Relaxed structures: GaAs0.3125P0.6875/In0.375Al0.4375Ga0.1875As on GaAs(001)

Each layer is strained to the substrate's lattice, and an alloy is one quasirandom cell.

Bulk In0.375Al0.4375Ga0.1875As, strained in its (001) plane (7 Al, 16 As, 3 Ga and 6 In atoms), relaxed in r2SCAN+rVV10:
32
Lattice="7.9917 0 0 0 7.9917 0 0 0 11.9686" pbc="T T T"
In 0.025 0.002 0.801
Al 3.968 0.006 0.799
In 0.025 3.991 0.8
In 3.97 3.994 0.798
As 2.105 7.986 2.349
As 5.887 7.988 2.313
As 5.992 3.996 2.427
As 1.998 3.996 2.464
Ga 2.027 1.962 3.788
Ga 5.958 1.964 3.792
Al 2.025 6.023 3.794
Al 5.959 6.024 3.796
As 0.012 1.894 5.154
As 0.01 6.106 5.151
As 3.976 1.995 5.261
As 3.976 5.994 5.261
Al 0.043 0.001 6.679
In 0.05 3.998 6.681
Al 3.954 3.995 6.684
Al 3.961 7.99 6.682
As 5.999 0.003 7.991
As 5.89 3.999 8.104
As 2.004 7.986 8.183
As 2.112 3.999 8.293
Ga 2.035 1.965 9.675
In 5.961 1.964 9.668
Al 2.032 6.024 9.684
In 5.958 6.034 9.675
As 0.091 1.997 11.127
As 0.092 5.993 11.132
As 3.906 1.894 11.242
As 3.898 6.105 11.25

A superlattice of the two layers (10 Al, 33 As, 29 Ga, 9 In and 15 P atoms), relaxed in r2SCAN:
96
Lattice="7.9917 0 0 0 7.9917 0 0 0 34.0502" pbc="T T T"
Ga 4.045 0 0.613
Ga 7.939 0.011 0.627
Ga 4.005 3.996 0.65
Ga 7.981 3.984 0.638
As 2.004 0.01 1.968
P 5.984 0.01 1.968
P 2.001 3.985 1.959
P 5.99 3.986 1.972
Ga 2.042 2.044 3.341
Ga 5.95 1.992 3.302
Ga 1.999 5.945 3.303
Ga 5.991 5.999 3.262
P 4.009 1.999 4.685
As 7.979 1.997 4.681
As 4.009 5.992 4.684
As 7.978 5.994 4.683
Ga 4.048 3.951 6.037
Ga 3.997 0.044 6.061
Ga 7.99 0.003 6.095
Ga 7.938 3.993 6.069
P 2.002 0.007 7.399
P 5.989 0.007 7.397
As 2.003 3.989 7.397
P 5.987 3.988 7.4
Ga 5.996 2.002 8.715
Ga 2.002 6.037 8.749
Ga 5.988 5.989 8.705
Ga 1.995 1.955 8.76
P 4.01 1.995 10.034
P 7.977 2 10.048
P 4.009 5.994 10.032
P 7.977 5.99 10.046
Ga 7.937 0.004 11.343
Ga 3.998 3.995 11.345
Ga 4.048 7.99 11.324
Ga 7.99 3.989 11.385
As 2.007 0.002 12.671
P 5.982 0.003 12.683
P 2.024 3.986 12.691
P 5.968 3.988 12.687
Ga 5.936 1.99 14.013
Ga 2.017 5.954 14.024
Ga 5.974 5.996 13.982
Ga 2.057 2.027 14.053
P 4.01 1.925 15.42
As 7.979 2.007 15.351
As 7.978 5.979 15.359
As 4.01 6.069 15.438
Al 4.006 0.053 16.882
In 4.018 3.951 16.944
In 7.983 0.004 16.973
In 7.967 3.988 16.997
As 2.129 0.004 18.436
As 5.863 0.003 18.477
As 2.013 3.989 18.573
As 5.975 3.989 18.636
Ga 2.032 1.958 19.904
Al 2.04 6.03 19.892
Ga 5.954 1.953 19.965
Al 5.945 6.034 19.953
As 0.026 1.889 21.288
As 0.026 6.111 21.261
As 3.961 1.991 21.404
As 3.961 5.997 21.398
In 0.058 4.005 22.799
Al 3.95 3.996 22.812
Al 0.051 7.987 22.802
Al 3.955 7.988 22.814
As 6.001 0 24.107
As 5.892 4.001 24.221
As 2.004 7.982 24.305
As 2.114 4 24.419
Ga 2.038 1.96 25.787
In 5.958 1.961 25.785
Al 2.034 6.027 25.799
In 5.951 6.036 25.794
As 0.097 1.992 27.231
As 0.095 5.999 27.236
As 3.901 1.882 27.363
As 3.89 6.12 27.37
In 0.033 0.003 28.875
Al 3.957 0.007 28.909
In 0.043 3.993 28.856
In 3.956 3.998 28.859
As 5.997 4.003 30.445
As 5.906 7.991 30.389
As 1.997 4.003 30.542
As 2.084 7.988 30.466
Ga 5.98 1.996 31.822
Al 5.985 6.002 31.833
Ga 2.008 1.983 31.887
Al 2.004 6.012 31.899
As 4.014 2.006 33.276
As 7.97 1.99 33.252
As 4.015 5.986 33.276
As 7.97 6.002 33.272
